Relaxed structures: Pnma PdGe(011) on P63mc MoN(10-11)

2 cells of PdGe(011) on 2 of MoN(10-11), with [100] along [1-210]; the film is strained by +4.1% and −0.6% in the plane and −1.6% along its normal. The learned potential PET-MAD placed the film on the substrate, for up to three pairs of terminations. DFT then relaxed up to 6 Å on each side of the interface, with the rest of the substrate held and the rest of the film rigid, and the same atoms of each slab alone.

The interface (32 Ge, 64 Mo, 64 N and 32 Pd atoms), relaxed in r2SCAN+rVV10:
192
Lattice="5.7333 0 0 0 15.0239 0 0 0 40.32" pbc="T T F"
N 1.433 6.749 7.253
N 4.295 6.746 7.256
N 1.428 14.258 7.256
N 4.3 14.261 7.253
Mo 1.426 1.411 7.686
Mo 4.306 1.41 7.69
N 4.299 3.567 7.749
Mo 0 5.321 7.698
Mo 2.861 5.331 7.685
Mo 1.439 8.922 7.69
Mo 4.292 8.923 7.686
N 1.432 11.079 7.749
Mo 2.867 12.833 7.698
Mo 5.727 12.843 7.685
N 1.435 3.567 7.751
N 4.301 11.079 7.751
N 0.003 0.843 9.139
N 2.862 0.864 9.12
N 2.869 8.354 9.139
N 5.729 8.376 9.12
Mo 2.872 2.974 9.199
Mo 5.729 2.968 9.193
Mo 0.005 10.486 9.199
Mo 2.862 10.48 9.193
Mo 1.398 6.71 9.368
Mo 4.336 6.71 9.369
Mo 1.469 14.222 9.369
Mo 4.265 14.222 9.368
N 2.867 5.147 9.705
N 0 12.659 9.705
N 5.732 5.105 9.761
N 2.866 12.617 9.761
N 4.297 2.624 10.886
N 1.429 2.665 10.876
N 1.431 10.136 10.886
N 4.296 10.177 10.876
Mo 2.814 1.056 11.332
Mo 5.681 8.568 11.332
Mo 0.034 1.072 11.351
Mo 1.511 4.782 11.366
Mo 4.218 4.765 11.364
Mo 2.901 8.584 11.351
Mo 1.351 12.277 11.364
Mo 4.378 12.294 11.366
N 4.296 6.913 11.559
N 1.433 6.95 11.551
N 1.429 14.425 11.559
N 4.3 14.462 11.551
N 0 4.23 12.777
N 2.867 11.742 12.777
N 2.867 4.096 12.893
N 0 11.607 12.893
Mo 2.867 6.264 13.011
Mo 0 13.776 13.011
Mo 1.318 2.552 13.061
Mo 4.416 2.552 13.061
Mo 0 6.326 13.134
Mo 1.549 10.064 13.061
Mo 4.184 10.064 13.061
Mo 2.867 13.838 13.134
N 2.867 1.019 13.396
N 0 8.531 13.396
N 0 0.886 13.514
N 2.867 8.399 13.514
N 1.432 5.869 14.638
N 4.301 5.869 14.638
N 1.435 13.381 14.638
N 4.299 13.381 14.638
Mo 1.549 0.526 15.024
Mo 4.184 0.526 15.024
Mo 0 4.211 14.997
Mo 1.318 8.038 15.024
Mo 4.416 8.038 15.024
Mo 2.867 11.723 14.997
Mo 2.867 4.326 15.074
Mo 0 11.838 15.074
N 1.432 2.661 15.26
N 4.301 2.661 15.26
N 1.435 10.173 15.26
N 4.299 10.173 15.26
N 2.87 7.465 16.508
N 0.007 14.968 16.482
N 0.002 7.363 16.576
N 2.876 14.885 16.599
Mo 0.036 2.034 16.744
Mo 2.836 2.031 16.744
Mo 0.037 9.539 16.734
Mo 1.549 5.793 16.77
Mo 4.202 5.793 16.771
Mo 2.824 9.558 16.762
Mo 1.348 13.293 16.759
Mo 4.415 13.307 16.776
N 0.003 4.249 17.183
N 2.871 4.167 17.237
N 0.006 11.677 17.245
N 2.876 11.763 17.18
N 4.31 1.726 18.316
N 4.291 9.236 18.316
N 1.41 1.652 18.361
N 1.43 9.162 18.364
Mo 5.626 0.07 18.708
Mo 2.948 7.607 18.732
Mo 5.634 7.611 18.737
Mo 2.939 0.131 18.761
Mo 1.411 3.893 18.847
Mo 1.469 11.402 18.846
Mo 4.342 3.892 18.881
Mo 4.285 11.402 18.884
N 1.441 6.005 18.981
N 4.304 5.965 18.965
N 1.427 13.514 18.98
N 4.3 13.48 18.97
N 2.862 3.237 20.24
N 0.034 3.286 20.329
N 2.857 10.729 20.285
N 0.033 10.807 20.304
Mo 1.335 1.548 20.449
Mo 4.48 1.561 20.444
Mo 1.32 9.062 20.447
Mo 4.481 9.081 20.447
Mo 0.027 5.417 20.49
Mo 2.856 5.395 20.474
Mo 0.025 12.922 20.496
Mo 2.852 12.911 20.465
N 0.034 0.023 20.768
N 2.914 0.155 20.8
N 0.026 7.534 20.791
N 2.908 7.677 20.771
Ge 2.551 3.387 22.29
Ge 2.561 10.907 22.312
Ge 3.189 7.267 22.593
Ge 3.181 14.783 22.618
Pd 1.42 5.561 23.021
Pd 1.415 13.072 23.022
Pd 4.311 5.025 23.131
Pd 4.315 12.544 23.133
Pd 4.345 1.968 23.283
Pd 4.349 9.469 23.281
Pd 1.455 1.35 23.492
Pd 1.462 8.86 23.485
Ge 0.346 3.534 24.115
Ge 5.468 7.158 24.062
Ge 0.344 11.038 24.113
Ge 5.463 14.679 24.062
Ge 2.515 5.161 25.288
Ge 2.515 12.674 25.292
Ge 3.217 1.402 25.441
Ge 3.219 8.909 25.44
Pd 4.328 3.628 26.038
Pd 4.329 11.137 26.04
Pd 1.397 7.363 26.12
Pd 1.396 14.876 26.123
Pd 4.292 6.692 26.349
Pd 4.292 14.205 26.348
Pd 1.445 2.951 26.411
Pd 1.447 10.461 26.407
Ge 5.377 1.392 27.192
Ge 0.361 5.15 27.176
Ge 5.378 8.902 27.192
Ge 0.361 12.66 27.176
Ge 3.244 3.135 28.328
Ge 2.506 6.892 28.327
Ge 3.244 10.647 28.328
Ge 2.506 14.404 28.327
Pd 1.444 1.579 29.104
Pd 4.308 5.335 29.102
Pd 1.444 9.091 29.104
Pd 4.308 12.847 29.102
Pd 4.271 0.945 29.419
Pd 1.483 4.7 29.415
Pd 4.271 8.457 29.419
Pd 1.483 12.212 29.415
Ge 5.411 3.14 30.154
Ge 0.34 6.894 30.153
Ge 5.411 10.652 30.154
Ge 0.34 14.406 30.153
Ge 2.506 1.087 31.431
Ge 3.251 4.841 31.429
Ge 2.506 8.598 31.431
Ge 3.251 12.353 31.429
Pd 1.38 3.305 32.05
Pd 4.375 7.06 32.054
Pd 1.38 10.817 32.05
Pd 4.375 14.572 32.054
Pd 4.341 2.569 32.275
Pd 1.415 6.324 32.27
Pd 4.341 10.081 32.275
Pd 1.415 13.836 32.27
Ge 0.428 1.056 33.095
Ge 5.33 4.813 33.097
Ge 0.428 8.568 33.095
Ge 5.33 12.325 33.097

The strained slab of Pnma PdGe(011) alone (32 Ge and 32 Pd atoms), relaxed in r2SCAN+rVV10:
64
Lattice="5.7333 0 0 0 15.0239 0 0 0 24" pbc="T T F"
Ge 2.495 3.641 6.636
Ge 3.311 7.397 6.636
Ge 2.495 11.153 6.636
Ge 3.31 14.909 6.636
Pd 4.303 2.136 7.512
Pd 1.502 5.891 7.512
Pd 4.303 9.648 7.512
Pd 1.502 13.403 7.512
Pd 1.535 1.375 7.725
Pd 4.27 5.13 7.725
Pd 1.535 8.887 7.725
Pd 4.27 12.643 7.724
Ge 0.418 3.614 8.283
Ge 5.387 7.37 8.283
Ge 0.418 11.126 8.283
Ge 5.387 14.882 8.283
Ge 3.236 1.453 9.62
Ge 2.569 5.208 9.62
Ge 3.236 8.965 9.62
Ge 2.57 12.72 9.62
Pd 4.375 3.648 10.316
Pd 1.429 7.404 10.315
Pd 4.375 11.16 10.316
Pd 1.429 14.916 10.315
Pd 1.481 3.036 10.628
Pd 4.323 6.793 10.628
Pd 1.481 10.548 10.628
Pd 4.323 14.304 10.628
Ge 5.426 1.467 11.427
Ge 0.379 5.223 11.425
Ge 5.426 8.979 11.427
Ge 0.379 12.735 11.425
Ge 3.271 3.246 12.571
Ge 2.533 7.002 12.571
Ge 3.271 10.758 12.571
Ge 2.533 14.514 12.571
Pd 1.471 1.689 13.348
Pd 4.335 5.446 13.346
Pd 1.471 9.201 13.348
Pd 4.335 12.958 13.346
Pd 4.298 1.056 13.663
Pd 1.51 4.811 13.659
Pd 4.298 8.568 13.663
Pd 1.51 12.323 13.659
Ge 5.438 3.251 14.398
Ge 0.367 7.005 14.397
Ge 5.438 10.763 14.398
Ge 0.367 14.517 14.397
Ge 2.533 1.197 15.675
Ge 3.278 4.951 15.673
Ge 2.533 8.709 15.675
Ge 3.278 12.463 15.673
Pd 1.407 3.416 16.294
Pd 4.402 7.171 16.298
Pd 1.407 10.928 16.294
Pd 4.402 14.683 16.298
Pd 4.368 2.679 16.519
Pd 1.442 6.435 16.514
Pd 4.368 10.191 16.519
Pd 1.442 13.947 16.514
Ge 0.455 1.166 17.338
Ge 5.357 4.923 17.341
Ge 0.455 8.678 17.338
Ge 5.357 12.435 17.341
